Relaxed structures from a DFT study of interstitial H in amorphous In-Ga oxide (In:Ga = 1:1)

They can include metastable forms and reference structures, such as a clean host or a free molecule. Learned potentials proposed many of the starting structures, and made any amorphous part.

A periodic cell (Ga36HIn36O108, charge +1), relaxed in r2SCAN:
181
Lattice="13.2311 0 0 0 13.2311 0 0 0 13.2311" pbc="T T T"
O 5.138 1.322 0.014
Ga 0.821 3.367 0.134
In 3.107 0.914 0.19
O 6.753 3.835 0.185
O 6.818 6.649 0.163
In 11.238 1.049 0.338
O 9.129 5.069 0.323
O 3.083 11.905 0.325
In 4.783 10.717 0.534
O 4.262 8.641 0.754
In 10.964 4.257 0.881
O 1.81 4.664 0.947
O 12.428 5.632 0.976
O 12.718 2.571 1.117
O 4.458 5.764 1.085
O 9.29 11.804 1.089
Ga 0.218 9.194 1.197
O 1.813 7.617 1.276
Ga 7.634 5.156 1.37
O 6.294 11.694 1.482
In 6.023 2.467 1.648
O 11.804 10.096 1.636
O 12.282 13.049 1.572
O 1.98 0.863 1.926
O 9.771 1.32 1.937
In 5.596 7.43 1.885
Ga 3.346 4.61 1.981
In 7.875 10.382 1.98
O 4.047 2.94 2.237
O 1.526 10.013 2.236
Ga 2.966 8.848 2.277
In 0.712 6.065 2.361
O 4.223 0.125 2.604
In 2.448 11.957 2.634
Ga 9.367 12.859 2.607
O 12.887 7.984 2.731
O 4.004 10.442 2.687
In 0.112 1.169 2.842
O 7.194 3.881 2.755
O 7.153 6.369 2.754
Ga 11.049 8.726 2.785
Ga 12.108 11.561 2.757
O 10.349 4.06 2.87
O 9.307 9.273 2.897
Ga 5.958 12.757 2.968
O 6.608 8.989 3.127
O 6.702 1.237 3.196
Ga 3.272 1.605 3.332
O 10.315 6.973 3.292
Ga 10.288 2.333 3.418
O 2.453 5.307 3.419
O 4.032 7.821 3.516
O 7.909 12.09 3.524
O 0.461 12.209 3.572
O 10.684 12.29 3.781
O 12.806 5.349 3.987
Ga 10.972 5.434 3.987
In 8.422 7.704 3.967
O 1.621 2.211 4.056
O 11.865 1.779 4.224
Ga 6.653 5.004 4.152
O 11.819 9.894 4.193
Ga 0.058 8.663 4.445
In 5.129 9.828 4.357
Ga 3.411 6.361 4.591
O 9.235 1.548 4.713
O 4.856 5.043 4.663
O 5.504 11.989 4.674
Ga 7.414 1.827 4.845
O 2.665 12.414 4.835
O 1.504 7.254 4.871
O 4.215 1.624 5.036
O 7.723 6.107 5.212
O 1.187 9.845 5.253
Ga 1.073 11.667 5.406
In 10.941 0.28 5.514
O 6.887 3.489 5.53
Ga 0.149 6.062 5.578
In 7.507 11.969 5.604
Ga 4.199 13.043 5.587
Ga 1.458 2.749 5.749
O 10.554 4.831 5.668
O 12.267 7.688 5.732
O 9.282 8.658 5.722
In 10.748 10.15 5.906
In 4.743 3.425 6.069
O 3.997 9.682 6.069
O 12.736 12.388 6.108
O 6.951 0.655 6.202
O 6.816 10.078 6.175
O 0.16 3.969 6.267
O 3.537 6.772 6.421
O 9.542 11.923 6.445
In 8.601 4.765 6.488
In 2.303 8.561 6.476
O 2.739 3.637 6.806
In 11.458 3.367 6.934
Ga 8.062 8.871 7.019
O 1.475 1.391 7.078
O 11.695 1.296 7.268
O 9.421 3.005 7.277
O 0.408 6.382 7.383
O 4.438 12.896 7.403
Ga 0.043 0.292 7.482
O 1.64 11.35 7.52
Ga 12.562 7.955 7.592
In 5.271 9.427 7.623
O 11.975 9.842 7.564
O 6.698 7.934 7.758
O 4.712 2.516 8.071
Ga 4.024 6.274 8.115
In 6.104 0.787 8.186
In 0.893 4.583 8.221
O 8.717 5.845 8.214
O 1.075 8.761 8.226
Ga 2.86 2.141 8.272
O 8.918 9.811 8.342
Ga 9.029 11.703 8.307
O 5.527 5.275 8.408
Ga 0.185 10.673 8.563
O 7.306 12.233 8.56
O 12.072 4.259 8.804
O 3.976 8.044 8.792
In 3.113 12.072 8.817
O 7.129 2.518 8.931
O 11.38 7.588 8.948
Ga 8.951 2.566 8.956
O 13.136 12.544 9.034
O 2.518 5.718 9.101
In 7.145 6.643 9.349
O 4.832 10.577 9.296
Ga 5.845 3.755 9.441
O 10.464 11.613 9.366
O 2.613 0.751 9.527
O 1.784 3.141 9.534
O 9.539 0.948 9.62
In 10.245 5.973 9.6
In 10.605 9.451 9.603
In 2.003 7.735 9.783
In 11.478 0.045 10.052
O 9.636 3.78 10.158
O 12.753 9.861 10.152
O 5.548 0.351 10.298
In 6.355 11.683 10.445
O 8.911 7.504 10.454
O 12.726 1.647 10.636
Ga 4.772 9.096 10.636
O 2.277 11.132 10.574
O 7.03 4.92 10.712
Ga 1.377 1.498 10.764
In 11.736 3.511 10.805
O 6.127 7.877 10.78
H 2.589 10.209 10.776
O 4.972 3.23 10.985
In 2.338 4.541 11.068
Ga 8.839 0.451 11.283
O 3.078 8.777 11.296
O 11.144 5.526 11.393
O 1.37 6.644 11.438
O 8.139 11.994 11.473
Ga 5.814 1.67 11.564
O 3.852 5.831 11.582
O 10.536 10.035 11.728
O 7.7 1.784 11.809
O 0.259 4.25 11.821
O 5.448 10.419 11.826
Ga 12.363 9.861 11.947
In 8.533 3.773 11.969
O 10.498 13.152 11.991
O 1.479 0.239 12.133
In 7.806 7.972 12.113
O 2.218 2.62 12.265
In 5.596 5.165 12.31
In 12.742 6.374 12.299
Ga 1.726 11.696 12.274
O 10.556 2.84 12.593
Ga 9.28 11.033 12.638
In 3 7.233 12.854
O 12.636 8.325 12.94
O 0.424 10.673 12.947
O 8.118 9.636 13.212

A periodic cell (Ga36HIn36O108, charge +1), relaxed in HSE06:
181
Lattice="13.2311 0 0 0 13.2311 0 0 0 13.2311" pbc="T T T"
O 5.131 1.331 0.018
Ga 0.821 3.383 0.127
In 3.111 0.931 0.174
O 6.737 3.818 0.19
O 6.779 6.623 0.179
In 11.239 1.089 0.318
O 9.101 5.061 0.325
O 3.096 11.909 0.338
In 4.783 10.707 0.531
O 4.269 8.631 0.757
In 10.948 4.299 0.873
O 1.785 4.644 1.007
O 12.425 5.65 0.968
O 12.725 2.576 1.1
O 4.454 5.746 1.12
O 9.28 11.772 1.075
Ga 0.213 9.195 1.21
O 1.819 7.601 1.276
Ga 7.603 5.154 1.369
O 6.287 11.662 1.496
O 12.291 13.079 1.523
In 6.009 2.468 1.661
O 11.805 10.09 1.652
O 2.001 0.863 1.91
O 9.761 1.31 1.907
In 5.572 7.407 1.911
Ga 3.332 4.611 2.014
In 7.87 10.36 1.979
O 1.546 10.014 2.2
O 4.05 2.946 2.268
Ga 2.966 8.837 2.268
In 0.704 6.068 2.369
O 4.23 0.118 2.61
In 2.473 11.956 2.594
Ga 9.356 12.851 2.571
O 7.171 3.887 2.749
O 12.894 7.996 2.746
O 4.002 10.431 2.68
Ga 12.102 11.6 2.685
In 0.128 1.191 2.789
O 7.143 6.367 2.764
Ga 11.045 8.732 2.813
O 10.373 4.048 2.859
O 9.289 9.229 2.868
Ga 5.961 12.75 2.965
O 6.596 8.981 3.135
O 6.706 1.229 3.189
Ga 3.278 1.591 3.333
O 10.321 6.969 3.318
Ga 10.293 2.315 3.385
O 2.444 5.331 3.444
O 4.017 7.818 3.519
O 7.915 12.082 3.51
O 0.467 12.204 3.498
O 10.692 12.299 3.724
Ga 10.971 5.42 3.99
O 12.803 5.378 3.999
In 8.421 7.681 3.966
O 1.627 2.184 4.052
O 11.871 1.743 4.158
Ga 6.649 4.986 4.165
O 11.789 9.877 4.221
In 5.12 9.83 4.34
Ga 0.04 8.661 4.473
Ga 3.41 6.367 4.614
O 9.249 1.547 4.694
O 4.857 5.043 4.691
O 5.507 11.976 4.668
Ga 7.427 1.813 4.842
O 2.666 12.398 4.81
O 1.477 7.274 4.922
O 4.212 1.599 5.039
O 7.737 6.079 5.206
O 1.177 9.861 5.244
Ga 1.043 11.675 5.284
In 10.961 0.257 5.459
O 6.881 3.467 5.521
Ga 0.126 6.078 5.597
In 7.519 11.958 5.58
Ga 4.194 13.019 5.588
Ga 1.465 2.736 5.74
O 10.564 4.819 5.669
O 9.243 8.646 5.724
O 12.251 7.713 5.774
In 10.739 10.081 5.94
In 4.744 3.395 6.051
O 4.02 9.651 6.055
O 12.782 12.398 6.076
O 6.973 0.632 6.196
O 6.823 10.105 6.218
O 0.165 3.938 6.257
O 3.512 6.786 6.43
O 9.557 11.897 6.413
In 8.627 4.789 6.504
In 2.295 8.606 6.486
O 2.75 3.617 6.794
In 11.461 3.362 6.939
Ga 8.055 8.89 7.044
O 1.486 1.387 7.072
O 11.691 1.29 7.185
O 9.425 3.04 7.298
Ga 0.038 0.313 7.446
O 0.3 6.315 7.41
O 4.443 12.89 7.404
Ga 12.553 7.933 7.635
In 5.263 9.427 7.625
O 11.984 9.854 7.59
O 1.71 11.25 7.604
O 6.702 7.963 7.8
O 4.723 2.505 8.053
Ga 4.007 6.277 8.112
In 6.116 0.781 8.177
In 0.897 4.545 8.205
O 8.695 5.852 8.235
O 1.059 8.689 8.223
Ga 2.874 2.134 8.263
O 8.969 9.827 8.327
Ga 9.04 11.718 8.275
O 5.502 5.283 8.444
Ga 0.21 10.693 8.567
O 7.335 12.258 8.586
O 12.118 4.157 8.802
O 3.965 8.049 8.782
In 3.131 12.077 8.845
O 7.129 2.515 8.93
Ga 8.949 2.603 8.974
O 11.335 7.629 8.978
O 13.125 12.572 8.991
O 2.499 5.72 9.093
O 4.865 10.573 9.302
O 10.465 11.674 9.348
Ga 5.842 3.744 9.444
In 7.103 6.631 9.366
O 2.618 0.754 9.521
O 1.813 3.143 9.529
O 9.569 1 9.634
In 10.676 9.546 9.569
In 10.179 6.038 9.655
In 2.02 7.73 9.783
In 11.496 0.084 10.046
O 9.627 3.818 10.179
O 12.785 9.91 10.16
O 5.564 0.347 10.299
O 8.814 7.439 10.507
In 6.371 11.693 10.451
Ga 4.774 9.117 10.643
O 2.333 11.146 10.624
O 12.742 1.664 10.657
O 7.004 4.903 10.727
Ga 1.391 1.514 10.761
In 11.739 3.536 10.8
O 6.082 7.861 10.801
H 2.608 10.214 10.809
O 4.978 3.208 10.982
In 2.312 4.554 11.053
Ga 8.859 0.454 11.272
O 3.085 8.769 11.292
O 11.184 5.558 11.363
O 1.372 6.663 11.438
O 8.155 12 11.47
Ga 5.826 1.663 11.569
O 3.823 5.793 11.635
O 10.55 10.059 11.704
O 7.711 1.779 11.806
O 0.264 4.272 11.822
O 5.458 10.434 11.83
In 8.516 3.77 11.975
Ga 12.373 9.883 11.953
O 10.522 13.198 11.976
O 1.526 0.251 12.123
In 7.735 7.953 12.138
O 2.212 2.639 12.264
In 5.576 5.132 12.318
In 12.756 6.395 12.301
Ga 1.732 11.709 12.295
O 10.57 2.885 12.596
Ga 9.261 11.001 12.627
In 2.997 7.243 12.851
O 12.662 8.347 12.933
O 0.409 10.713 12.955
O 8.111 9.612 13.208

A periodic cell (Ga36In36O108), relaxed in r2SCAN:
180
Lattice="13.2311 0 0 0 13.2311 0 0 0 13.2311" pbc="T T T"
O 5.079 1.298 0.001
In 3.048 0.749 0.088
Ga 0.832 3.332 0.13
O 3.1 11.779 0.126
O 6.739 3.812 0.187
O 6.797 6.623 0.172
In 11.241 1.053 0.332
O 9.116 5.054 0.328
In 4.799 10.684 0.518
O 4.298 8.621 0.807
In 10.959 4.258 0.882
O 1.812 4.627 0.964
O 12.43 5.62 0.995
O 12.716 2.558 1.116
O 4.45 5.76 1.117
O 9.281 11.8 1.084
Ga 0.249 9.2 1.187
O 1.823 7.612 1.299
Ga 7.62 5.142 1.37
O 6.297 11.671 1.48
In 5.992 2.443 1.63
O 11.834 10.114 1.629
O 12.267 13.045 1.573
O 1.978 0.809 1.881
O 9.766 1.324 1.928
In 5.61 7.412 1.926
Ga 3.342 4.596 2.002
In 7.877 10.371 1.991
O 4.056 2.942 2.28
Ga 2.984 8.841 2.296
O 1.533 9.999 2.271
In 0.714 6.062 2.372
O 4.217 0.09 2.575
In 2.435 11.932 2.642
Ga 9.365 12.86 2.596
O 7.164 3.875 2.749
O 12.896 7.991 2.739
O 4.008 10.442 2.7
In 0.114 1.145 2.835
O 7.186 6.368 2.764
Ga 11.072 8.729 2.773
Ga 12.106 11.562 2.778
O 10.345 4.06 2.873
O 9.324 9.252 2.862
Ga 5.954 12.737 2.958
O 6.696 1.221 3.174
O 6.624 8.985 3.17
Ga 3.265 1.573 3.299
O 10.333 6.976 3.317
Ga 10.294 2.328 3.411
O 2.451 5.303 3.437
O 7.91 12.085 3.52
O 4.04 7.821 3.552
O 0.461 12.213 3.578
O 10.675 12.309 3.778
O 1.617 2.197 4.03
Ga 10.974 5.425 3.996
O 12.808 5.361 4.001
In 8.449 7.716 3.993
O 11.87 1.786 4.221
Ga 6.667 5.005 4.156
O 11.826 9.919 4.182
Ga 0.075 8.694 4.436
In 5.127 9.826 4.383
Ga 3.407 6.358 4.615
O 9.23 1.557 4.704
O 4.867 5.061 4.668
O 5.507 11.984 4.668
Ga 7.406 1.826 4.821
O 2.665 12.416 4.815
O 1.514 7.257 4.871
O 4.219 1.612 5.005
O 7.749 6.099 5.216
O 1.211 9.847 5.268
Ga 1.08 11.669 5.448
In 10.936 0.296 5.525
O 6.888 3.487 5.519
Ga 0.132 6.103 5.585
In 7.513 11.971 5.601
Ga 4.198 13.04 5.572
Ga 1.432 2.753 5.727
O 10.572 4.817 5.679
O 12.278 7.744 5.736
O 9.298 8.719 5.728
In 10.824 10.185 5.946
In 4.733 3.418 6.037
O 3.992 9.684 6.101
O 12.671 12.357 6.065
O 6.949 0.662 6.184
O 6.811 10.093 6.194
O 0.162 3.999 6.273
O 9.539 11.936 6.447
In 8.619 4.75 6.49
O 3.534 6.764 6.452
In 2.303 8.536 6.492
O 2.735 3.639 6.764
O 1.45 1.398 7.048
In 11.479 3.339 6.95
Ga 8.078 8.904 7.034
O 11.734 1.271 7.285
O 9.436 2.985 7.275
O 0.416 6.449 7.379
O 1.568 11.574 7.44
O 4.463 12.888 7.38
Ga 0.089 0.185 7.469
Ga 12.571 8.028 7.609
O 11.991 9.882 7.635
In 5.276 9.422 7.651
O 6.717 7.941 7.757
O 4.704 2.533 8.045
In 6.1 0.805 8.171
Ga 2.833 2.178 8.233
In 0.876 4.645 8.225
O 8.69 5.805 8.228
Ga 3.97 6.306 8.181
O 1.108 8.841 8.245
Ga 9.025 11.727 8.303
O 8.902 9.836 8.382
O 5.477 5.304 8.46
O 7.308 12.266 8.55
O 12.067 4.276 8.805
O 3.951 8.087 8.824
Ga 0.441 10.72 8.833
In 3.135 12.097 8.795
O 7.118 2.542 8.907
O 11.344 7.599 8.917
Ga 8.938 2.593 8.959
O 2.454 5.799 9.147
O 13.124 12.574 9.094
O 4.858 10.596 9.31
Ga 5.819 3.755 9.439
In 7.118 6.634 9.355
O 10.445 11.667 9.378
O 2.635 0.793 9.483
O 1.762 3.173 9.498
In 10.682 9.53 9.543
O 9.515 0.976 9.626
In 10.226 5.997 9.61
In 1.994 7.919 9.899
In 11.462 0.103 10.035
O 9.635 3.792 10.164
O 12.746 9.768 10.215
O 2.009 10.97 10.155
O 5.539 0.348 10.283
In 6.372 11.689 10.429
O 8.846 7.428 10.484
Ga 1.364 1.434 10.735
O 12.721 1.671 10.681
O 7.013 4.893 10.718
Ga 4.74 9.135 10.667
In 11.742 3.537 10.809
O 6.08 7.868 10.78
O 4.951 3.21 10.977
In 2.291 4.55 11.045
Ga 8.832 0.461 11.29
O 11.155 5.539 11.392
O 3.131 8.762 11.449
O 1.359 6.697 11.472
O 8.133 12.006 11.482
Ga 5.784 1.656 11.565
O 3.821 5.764 11.621
O 10.52 10.058 11.716
O 7.676 1.782 11.81
O 0.269 4.268 11.84
O 5.524 10.411 11.829
O 1.53 0.046 11.962
In 8.521 3.769 11.967
Ga 12.325 9.83 12.007
Ga 1.815 11.456 11.953
O 10.494 13.182 11.983
In 7.745 7.974 12.112
O 2.156 2.519 12.247
In 5.586 5.137 12.309
In 12.745 6.382 12.321
O 10.553 2.851 12.593
Ga 9.258 11.021 12.636
In 3.031 7.2 12.894
O 0.517 10.578 12.883
O 12.541 8.3 13.021
O 8.112 9.619 13.224

A periodic cell (Ga36HIn36O108, charge -1), relaxed in r2SCAN:
181
Lattice="13.2311 0 0 0 13.2311 0 0 0 13.2311" pbc="T T T"
O 8.002 9.662 0.012
In 3.019 0.784 0.124
Ga 0.862 3.467 0.09
O 6.688 3.905 0.138
O 6.864 6.751 0.206
In 11.258 1.108 0.3
O 9.096 5.056 0.307
O 2.976 11.816 0.296
In 4.757 10.73 0.513
In 10.963 4.361 0.84
O 4.312 8.661 0.845
O 12.564 5.569 0.918
O 12.759 2.592 1.039
O 1.847 4.599 1.099
O 9.277 11.789 1.099
Ga 0.252 9.134 1.242
Ga 7.589 5.206 1.335
O 4.599 5.792 1.323
O 1.828 7.622 1.311
O 6.278 11.658 1.53
O 12.297 13.079 1.522
In 5.994 2.505 1.59
O 11.859 10.117 1.672
O 1.979 0.848 1.912
O 9.773 1.335 1.903
In 5.654 7.479 1.972
In 7.867 10.374 2.029
Ga 3.414 4.648 2.07
O 4.08 2.96 2.298
Ga 2.991 8.855 2.332
O 1.521 9.986 2.317
In 0.753 6.037 2.407
O 4.207 0.107 2.589
In 2.425 11.943 2.63
Ga 9.352 12.88 2.587
O 7.184 3.899 2.714
O 4.004 10.463 2.721
Ga 12.107 11.615 2.729
In 0.116 1.222 2.787
O 10.408 4.087 2.845
O 7.227 6.386 2.787
O 12.907 7.966 2.791
Ga 11.083 8.734 2.812
O 9.326 9.222 2.838
Ga 5.94 12.757 2.971
O 6.702 1.239 3.13
O 6.632 9.004 3.233
Ga 3.266 1.608 3.303
O 10.373 6.966 3.341
Ga 10.296 2.357 3.375
O 2.489 5.325 3.513
O 7.92 12.103 3.544
O 4.036 7.877 3.626
O 0.443 12.23 3.562
O 10.684 12.319 3.744
O 1.61 2.237 4.034
Ga 11.027 5.421 4.017
O 12.856 5.363 4.049
In 8.473 7.691 3.992
Ga 6.684 5.01 4.14
O 11.871 1.797 4.18
O 11.8 9.858 4.255
In 5.096 9.835 4.417
Ga 0.06 8.653 4.512
O 9.238 1.578 4.672
O 4.904 5.087 4.708
Ga 3.447 6.384 4.675
O 5.5 11.994 4.686
Ga 7.404 1.809 4.789
O 2.64 12.403 4.807
O 1.527 7.266 4.933
O 4.227 1.631 4.99
O 7.769 6.078 5.234
O 1.177 9.841 5.335
Ga 1.032 11.668 5.394
In 10.934 0.315 5.493
O 6.907 3.47 5.494
Ga 4.168 13.06 5.549
In 7.505 11.958 5.624
Ga 1.446 2.794 5.729
O 10.593 4.77 5.671
Ga 0.206 6.063 5.667
O 9.283 8.673 5.72
O 12.303 7.672 5.84
In 10.766 10.168 5.986
In 4.755 3.429 6.058
O 12.625 12.337 6.061
O 6.967 0.658 6.17
O 3.988 9.703 6.162
O 6.818 10.062 6.195
O 0.206 4.061 6.341
O 9.552 11.952 6.443
In 8.636 4.69 6.462
O 3.55 6.772 6.524
In 2.317 8.529 6.553
O 2.763 3.609 6.762
O 1.453 1.377 6.997
In 11.518 3.368 6.998
Ga 8.064 8.837 7.033
O 11.761 1.296 7.245
O 9.476 2.964 7.294
Ga 0.091 0.188 7.439
O 1.468 11.653 7.444
O 4.38 12.961 7.353
O 0.583 6.487 7.468
Ga 12.638 7.991 7.689
In 5.318 9.52 7.7
O 11.976 9.874 7.666
O 6.711 7.953 7.849
O 4.7 2.475 8.033
In 6.096 0.728 8.16
Ga 2.836 2.064 8.194
O 8.78 5.775 8.187
In 0.961 4.665 8.344
Ga 3.988 6.286 8.254
O 1.109 8.96 8.26
O 9.028 9.806 8.253
Ga 9.024 11.701 8.3
O 5.532 5.235 8.351
O 7.279 12.157 8.473
Ga 0.187 10.768 8.643
O 12.114 4.32 8.838
In 3.083 12.03 8.772
O 7.122 2.482 8.851
O 4.023 8.083 8.878
Ga 8.935 2.587 8.97
O 11.386 7.588 8.98
O 13.04 12.599 9.087
O 2.708 5.429 9.233
O 4.675 10.737 9.234
In 7.162 6.471 9.303
Ga 5.802 3.681 9.362
O 10.423 11.626 9.414
O 2.615 0.69 9.492
O 1.695 2.976 9.463
O 9.448 0.934 9.614
In 10.261 5.964 9.639
In 10.629 9.476 9.602
In 11.388 0.109 10.062
O 9.684 3.769 10.17
In 1.789 8.799 10.243
O 5.611 0.299 10.267
O 12.758 9.762 10.262
O 1.957 10.941 10.289
In 6.316 11.539 10.411
O 8.811 7.374 10.453
Ga 4.919 8.646 10.475
O 7.021 4.679 10.649
O 6.555 9.489 10.643
Ga 1.308 1.365 10.701
O 12.672 1.655 10.733
O 4.79 3.138 10.834
In 11.822 3.576 10.846
O 5.838 7.069 10.903
In 2.71 4.138 10.954
Ga 8.75 0.452 11.293
O 11.223 5.555 11.43
O 1.355 7.214 11.447
Ga 5.731 1.636 11.524
O 3.473 8.899 11.547
O 8.07 12.01 11.492
O 0.467 4.386 11.729
O 10.463 10.048 11.743
O 7.62 1.791 11.822
O 1.46 0.051 12.005
In 8.511 3.744 11.967
In 7.621 8.112 11.964
O 10.43 13.221 11.996
O 3.658 5.515 12.068
Ga 12.252 9.77 12.079
H 5.226 11.229 12.083
Ga 1.758 11.499 12.074
In 5.667 5.368 12.233
O 2.138 2.465 12.256
In 12.884 6.415 12.253
O 10.569 2.901 12.592
Ga 9.168 11.026 12.647
In 3.006 7.277 12.852
O 0.533 10.436 12.887
O 12.416 8.255 13.118
O 5.04 1.344 13.206

A periodic cell (Ga36HIn36O108, charge -1), relaxed in HSE06:
181
Lattice="13.2311 0 0 0 13.2311 0 0 0 13.2311" pbc="T T T"
O 8.026 9.64 0.011
In 3.021 0.79 0.117
Ga 0.867 3.473 0.084
O 6.669 3.903 0.14
O 6.842 6.749 0.218
In 11.266 1.138 0.297
O 9.071 5.044 0.315
O 2.984 11.825 0.29
In 4.745 10.723 0.518
In 10.945 4.396 0.839
O 4.306 8.648 0.841
O 12.55 5.586 0.917
O 12.78 2.584 1.03
O 1.828 4.586 1.133
O 9.27 11.767 1.088
Ga 0.234 9.142 1.249
Ga 7.56 5.207 1.339
O 1.828 7.601 1.304
O 4.628 5.751 1.36
O 6.27 11.624 1.543
O 12.309 13.101 1.498
In 5.979 2.514 1.598
O 11.857 10.117 1.704
O 1.996 0.843 1.905
O 9.775 1.322 1.888
In 5.631 7.464 1.986
In 7.867 10.355 2.023
Ga 3.403 4.645 2.085
O 4.075 2.957 2.314
Ga 2.982 8.839 2.315
O 1.535 9.985 2.27
In 0.745 6.038 2.411
O 4.207 0.092 2.599
In 2.431 11.936 2.62
Ga 9.357 12.865 2.562
O 7.168 3.9 2.71
O 3.99 10.45 2.712
Ga 12.124 11.648 2.691
In 0.136 1.235 2.758
O 10.431 4.077 2.84
O 7.211 6.383 2.796
O 12.91 7.975 2.803
Ga 11.075 8.74 2.843
O 9.307 9.189 2.829
Ga 5.942 12.752 2.961
O 6.702 1.234 3.122
O 6.615 8.997 3.231
Ga 3.271 1.594 3.303
Ga 10.302 2.343 3.355
O 10.375 6.961 3.363
O 2.485 5.342 3.519
O 7.931 12.097 3.529
O 0.458 12.221 3.538
O 4.019 7.87 3.621
O 10.697 12.319 3.71
O 1.617 2.215 4.04
Ga 11.031 5.41 4.021
In 8.469 7.665 3.987
O 11.877 1.771 4.131
Ga 6.677 4.991 4.147
O 12.857 5.381 4.059
O 11.767 9.822 4.298
In 5.084 9.835 4.392
Ga 0.037 8.638 4.539
O 9.251 1.577 4.661
O 4.904 5.079 4.732
Ga 3.448 6.38 4.688
O 5.51 11.978 4.673
Ga 7.416 1.796 4.786
O 2.652 12.383 4.802
O 4.234 1.609 4.985
O 1.511 7.263 4.968
O 7.777 6.049 5.226
O 1.173 9.837 5.316
In 10.96 0.296 5.448
Ga 1.042 11.663 5.38
O 6.902 3.449 5.488
Ga 4.178 13.043 5.543
In 7.516 11.95 5.594
Ga 1.448 2.787 5.729
O 10.6 4.761 5.674
Ga 0.199 6.056 5.69
O 9.241 8.647 5.724
O 12.297 7.663 5.874
In 4.758 3.397 6.038
In 10.73 10.104 6.014
O 12.668 12.364 6.044
O 4.007 9.669 6.14
O 6.983 0.635 6.162
O 6.826 10.089 6.233
O 0.214 4.051 6.345
O 9.559 11.927 6.416
In 8.654 4.713 6.476
O 3.531 6.776 6.534
In 2.314 8.543 6.537
O 2.779 3.582 6.751
O 1.452 1.381 7.003
In 11.517 3.373 7.007
Ga 8.05 8.85 7.052
O 11.749 1.308 7.18
O 9.476 3.005 7.325
O 4.393 12.96 7.346
Ga 0.074 0.22 7.422
O 0.535 6.449 7.499
O 1.499 11.615 7.451
Ga 12.637 7.973 7.718
In 5.306 9.521 7.693
O 11.985 9.878 7.663
O 6.709 7.977 7.885
O 4.715 2.471 8.019
In 6.105 0.724 8.159
Ga 2.85 2.065 8.188
O 8.762 5.786 8.207
O 9.068 9.815 8.232
Ga 3.972 6.291 8.261
O 1.112 8.934 8.252
Ga 9.033 11.71 8.271
In 0.954 4.645 8.358
O 5.515 5.246 8.386
O 7.307 12.184 8.504
Ga 0.202 10.782 8.612
O 12.136 4.263 8.843
In 3.093 12.037 8.773
O 7.121 2.477 8.865
O 4.028 8.089 8.878
Ga 8.932 2.616 8.992
O 11.355 7.618 8.997
O 13.027 12.612 9.05
O 2.697 5.426 9.237
O 4.693 10.752 9.216
In 7.131 6.464 9.317
Ga 5.798 3.675 9.365
O 10.423 11.666 9.394
O 2.616 0.691 9.476
O 1.726 2.98 9.468
O 9.479 0.979 9.639
In 10.677 9.54 9.579
In 10.213 6.011 9.678
In 11.402 0.127 10.069
O 9.669 3.801 10.197
In 1.786 8.821 10.233
O 12.78 9.79 10.246
O 5.623 0.294 10.273
O 1.978 10.949 10.296
In 6.33 11.543 10.408
O 8.744 7.328 10.496
Ga 4.914 8.652 10.473
Ga 1.322 1.383 10.693
O 12.685 1.672 10.719
O 6.992 4.675 10.668
O 6.537 9.499 10.67
O 4.781 3.122 10.825
In 11.819 3.593 10.851
O 5.819 7.077 10.92
In 2.728 4.142 10.957
Ga 8.765 0.458 11.293
O 11.247 5.582 11.406
O 1.336 7.246 11.438
Ga 5.734 1.633 11.527
O 3.461 8.898 11.533
O 8.085 12.016 11.493
O 0.465 4.399 11.737
O 10.484 10.073 11.716
O 7.626 1.792 11.823
O 10.452 0.027 11.994
O 1.496 0.068 11.989
In 8.488 3.748 11.975
In 7.58 8.107 11.98
O 3.646 5.52 12.095
Ga 12.267 9.784 12.063
H 5.226 11.203 12.095
Ga 1.762 11.513 12.074
In 5.654 5.376 12.25
O 2.144 2.481 12.254
In 12.889 6.425 12.259
O 10.59 2.935 12.603
Ga 9.165 11.006 12.638
In 2.98 7.297 12.829
O 0.513 10.479 12.884
O 12.434 8.276 13.105
O 5.033 1.355 13.208
